Relaxed structures: Ba4BiSbO8

In Ba4BiSbO8, every Sb atom was replaced by As or Ta. Each began in the structure of Ba4BiSbO8, and the atoms and the lattice relaxed within its symmetry.

Ba4BiSbO8 (Cmmm), relaxed in r2SCAN (our DFT code):
{"group": "Cmmm", "cell": {"a": 6.032, "b": 13.492, "c": 6.089}, "sites": [["Ba", "4i", 0, 0.355, 0], ["Ba", "4j", 0, 0.1483, 0.5], ["Bi", "2a", 0, 0, 0], ["O", "4i", 0, 0.1721, 0], ["O", "4j", 0, 0.3488, 0.5], ["O", "8o", 0.2352, 0.5, 0.2723], ["Sb", "2c", 0, 0.5, 0.5]]}

Ba4BiSbO8 (Cmmm), relaxed in PBEsol (our DFT code):
{"group": "Cmmm", "cell": {"a": 6.013, "b": 13.342, "c": 6.076}, "sites": [["Ba", "4i", 0, 0.3554, 0], ["Ba", "4j", 0, 0.1482, 0.5], ["Bi", "2a", 0, 0, 0], ["O", "4i", 0, 0.1733, 0], ["O", "4j", 0, 0.3466, 0.5], ["O", "8o", 0.2369, 0.5, 0.2715], ["Sb", "2c", 0, 0.5, 0.5]]}

Ba4BiSbO8 (Cmmm), relaxed in BEEF-vdW (VASP):
{"group": "Cmmm", "cell": {"a": 6.111, "b": 13.623, "c": 6.165}, "sites": [["Ba", "4i", 0, 0.3546, 0], ["Ba", "4j", 0, 0.148, 0.5], ["Bi", "2a", 0, 0, 0], ["O", "4i", 0, 0.1723, 0], ["O", "4j", 0, 0.3479, 0.5], ["O", "8o", 0.2356, 0.5, 0.2719], ["Sb", "2c", 0, 0.5, 0.5]]}

Ba4BiSbO8 (Cmmm), relaxed in r2SCAN+D3(BJ) (our DFT code):
{"group": "Cmmm", "cell": {"a": 6.009, "b": 13.453, "c": 6.066}, "sites": [["Ba", "4i", 0, 0.355, 0], ["Ba", "4j", 0, 0.1486, 0.5], ["Bi", "2a", 0, 0, 0], ["O", "4i", 0, 0.1723, 0], ["O", "4j", 0, 0.3484, 0.5], ["O", "8o", 0.2354, 0.5, 0.2722], ["Sb", "2c", 0, 0.5, 0.5]]}

Ba4BiAsO8 (Cmmm), relaxed in PBEsol (our DFT code):
{"group": "Cmmm", "cell": {"a": 5.836, "b": 13.346, "c": 5.908}, "sites": [["As", "2c", 0, 0.5, 0.5], ["Ba", "4i", 0, 0.357, 0], ["Ba", "4j", 0, 0.1476, 0.5], ["Bi", "2a", 0, 0, 0], ["O", "4i", 0, 0.1723, 0], ["O", "4j", 0, 0.3566, 0.5], ["O", "8o", 0.2283, 0.5, 0.2801]]}

Ba4BiAsO8 (Cmmm), relaxed in BEEF-vdW (VASP):
{"group": "Cmmm", "cell": {"a": 5.943, "b": 13.633, "c": 6.008}, "sites": [["As", "2c", 0, 0.5, 0.5], ["Ba", "4i", 0, 0.3562, 0], ["Ba", "4j", 0, 0.1469, 0.5], ["Bi", "2a", 0, 0, 0], ["O", "4i", 0, 0.1713, 0], ["O", "4j", 0, 0.357, 0.5], ["O", "8o", 0.2279, 0.5, 0.2797]]}

Ba4BiTaO8 (Cmmm), unstable to distortion according to a learned potential, relaxed in PBEsol (our DFT code):
{"group": "Cmmm", "cell": {"a": 6.009, "b": 13.316, "c": 6.094}, "sites": [["Ba", "4i", 0, 0.3561, 0], ["Ba", "4j", 0, 0.1476, 0.5], ["Bi", "2a", 0, 0, 0], ["O", "4i", 0, 0.1745, 0], ["O", "4j", 0, 0.3476, 0.5], ["O", "8o", 0.2343, 0.5, 0.2736], ["Ta", "2c", 0, 0.5, 0.5]]}

Ba4BiTaO8 (Cmmm), unstable to distortion according to a learned potential, relaxed in BEEF-vdW (VASP):
{"group": "Cmmm", "cell": {"a": 6.107, "b": 13.611, "c": 6.176}, "sites": [["Ba", "4i", 0, 0.3549, 0], ["Ba", "4j", 0, 0.1479, 0.5], ["Bi", "2a", 0, 0, 0], ["O", "4i", 0, 0.1734, 0], ["O", "4j", 0, 0.3488, 0.5], ["O", "8o", 0.2331, 0.5, 0.2738], ["Ta", "2c", 0, 0.5, 0.5]]}

Ba4BiTaO8 (Cmmm), unstable to distortion according to a learned potential, relaxed in r2SCAN+D3(BJ) (our DFT code):
{"group": "Cmmm", "cell": {"a": 6.018, "b": 13.434, "c": 6.092}, "sites": [["Ba", "4i", 0, 0.3555, 0], ["Ba", "4j", 0, 0.1481, 0.5], ["Bi", "2a", 0, 0, 0], ["O", "4i", 0, 0.1733, 0], ["O", "4j", 0, 0.3487, 0.5], ["O", "8o", 0.2338, 0.5, 0.2734], ["Ta", "2c", 0, 0.5, 0.5]]}

Ba4BiAsO8 (Cmmm), held on the lattice of Ba4BiSbO8, relaxed in r2SCAN (our DFT code):
{"group": "Cmmm", "cell": {"a": 6.032, "b": 13.494, "c": 6.089}, "sites": [["As", "2c", 0, 0.5, 0.5], ["Ba", "4i", 0, 0.3579, 0], ["Ba", "4j", 0, 0.1444, 0.5], ["Bi", "2a", 0, 0, 0], ["O", "4i", 0, 0.1707, 0], ["O", "4j", 0, 0.3605, 0.5], ["O", "8o", 0.2262, 0.5, 0.2816]]}

Ba4BiAsO8 (Cmmm), held on the lattice of Ba4BiSbO8, relaxed in PBEsol (our DFT code):
{"group": "Cmmm", "cell": {"a": 6.013, "b": 13.342, "c": 6.076}, "sites": [["As", "2c", 0, 0.5, 0.5], ["Ba", "4i", 0, 0.3583, 0], ["Ba", "4j", 0, 0.1448, 0.5], ["Bi", "2a", 0, 0, 0], ["O", "4i", 0, 0.172, 0], ["O", "4j", 0, 0.3582, 0.5], ["O", "8o", 0.2278, 0.5, 0.2809]]}

Ba4BiAsO8 (Cmmm), held on the lattice of Ba4BiSbO8, relaxed in BEEF-vdW (VASP):
{"group": "Cmmm", "cell": {"a": 6.111, "b": 13.622, "c": 6.165}, "sites": [["As", "2c", 0, 0.5, 0.5], ["Ba", "4i", 0, 0.3574, 0], ["Ba", "4j", 0, 0.1443, 0.5], ["Bi", "2a", 0, 0, 0], ["O", "4i", 0, 0.171, 0], ["O", "4j", 0, 0.3585, 0.5], ["O", "8o", 0.2276, 0.5, 0.2804]]}
